Relaxed structures: Ca2In3

Films of Ca2In3 with (100) faces were cut to different thicknesses. Each has the bulk's composition, and bare surfaces. The in-plane lattice was held at the bulk's, and all atoms relaxed.

The (100) surface of Ca2In3 (Fdd2), 5.4 Å film, relaxed in r2SCAN:
10
Lattice="8.6271 -0.0132 0 -2.3787 5.9617 0 0 0 17.2739" pbc="T T F"
Ca 4.634 1.882 6.657
In 4.639 5.341 6.76
In 1.488 0.802 7.51
In 7.009 3.906 7.56
Ca 1.668 4.178 7.81
Ca 7.171 1.191 9.464
In 3.885 0.931 9.714
In 4.613 3.776 9.764
In 1.515 2.367 10.513
Ca -0.869 4.869 10.617

The (100) surface of Ca2In3 (Fdd2), 5.4 Å film, relaxed in PBEsol:
10
Lattice="8.5205 -0.0174 0 -2.3523 5.8956 0 0 0 17.2739" pbc="T T F"
Ca 4.551 1.866 6.69
In 4.613 5.326 6.814
In 1.434 0.789 7.531
In 6.945 3.794 7.573
Ca 1.646 4.141 7.758
Ca 7.082 1.185 9.516
In 3.861 0.855 9.701
In 4.518 3.728 9.743
In 1.529 2.387 10.46
Ca -0.885 4.823 10.584

The (100) surface of Ca2In3 (Fdd2), 8.1 Å film, relaxed in r2SCAN:
15
Lattice="8.6271 -0.0132 0 -2.3787 5.9617 0 0 0 19.9821" pbc="T T F"
Ca 4.718 1.911 6.693
In 4.856 5.421 6.702
In -1.375 3.95 7.438
In 1.552 0.936 7.516
Ca 1.893 4.22 8.062
Ca 7.132 1.2 9.401
In 4.928 3.733 9.443
In 3.89 1.054 9.991
In 1.293 2.283 10.539
Ca -0.94 4.89 10.581
Ca 3.159 4.726 11.92
In 8.095 0.818 12.544
In 5.668 2.578 12.466
Ca 2.7 1.106 13.289
In 0.184 3.557 13.28

The (100) surface of Ca2In3 (Fdd2), 8.1 Å film, relaxed in PBEsol:
15
Lattice="8.5205 -0.0174 0 -2.3523 5.8956 0 0 0 19.9821" pbc="T T F"
Ca 4.649 1.892 6.738
In 4.842 5.38 6.752
In -1.296 3.838 7.449
In 1.498 0.937 7.556
Ca 1.904 4.198 8.078
Ca 7.02 1.183 9.433
In 4.871 3.719 9.453
In 3.837 1.051 9.991
In 1.251 2.275 10.529
Ca -0.914 4.851 10.549
Ca 3.073 4.665 11.904
In 5.613 2.579 12.426
In 7.994 0.711 12.533
Ca 2.67 1.102 13.244
In 0.128 3.499 13.23

The (100) surface of Ca2In3 (Fdd2), 10.8 Å film, relaxed in r2SCAN:
20
Lattice="8.6271 -0.0132 0 -2.3787 5.9617 0 0 0 22.6903" pbc="T T F"
Ca 4.643 1.855 6.678
In 4.758 5.401 6.678
In -1.458 3.92 7.39
In 1.524 0.848 7.455
Ca 1.754 4.168 8.05
Ca 7.12 1.189 9.357
In 4.808 3.717 9.356
In 3.793 0.989 9.948
In 1.231 2.337 10.627
Ca -1.048 4.831 10.721
Ca 3.265 4.825 11.97
In 5.545 2.331 12.063
In 8.106 0.982 12.742
Ca 2.806 1.195 13.333
In 0.494 3.723 13.334
Ca 6.068 4.162 14.641
In 5.838 0.842 15.235
In 2.856 3.914 15.3
Ca 0.329 1.861 16.012
In 0.445 5.407 16.012

The (100) surface of Ca2In3 (Fdd2), 10.8 Å film, relaxed in PBEsol:
20
Lattice="8.5205 -0.0174 0 -2.3523 5.8956 0 0 0 22.6903" pbc="T T F"
Ca 4.569 1.832 6.731
In 4.741 5.361 6.737
In -1.397 3.809 7.431
In 1.466 0.849 7.54
Ca 1.758 4.151 8.047
Ca 7.005 1.16 9.406
In 4.725 3.679 9.383
In 3.745 0.948 9.962
In 1.218 2.34 10.605
Ca -1.054 4.782 10.707
Ca 3.206 4.773 11.983
In 5.478 2.331 12.085
In 8.006 0.94 12.728
Ca 2.745 1.169 13.285
In 0.465 3.687 13.307
Ca 6.018 4.142 14.644
In 5.726 0.84 15.15
In 2.863 3.8 15.259
Ca 0.309 1.84 15.959
In 0.481 5.37 15.953
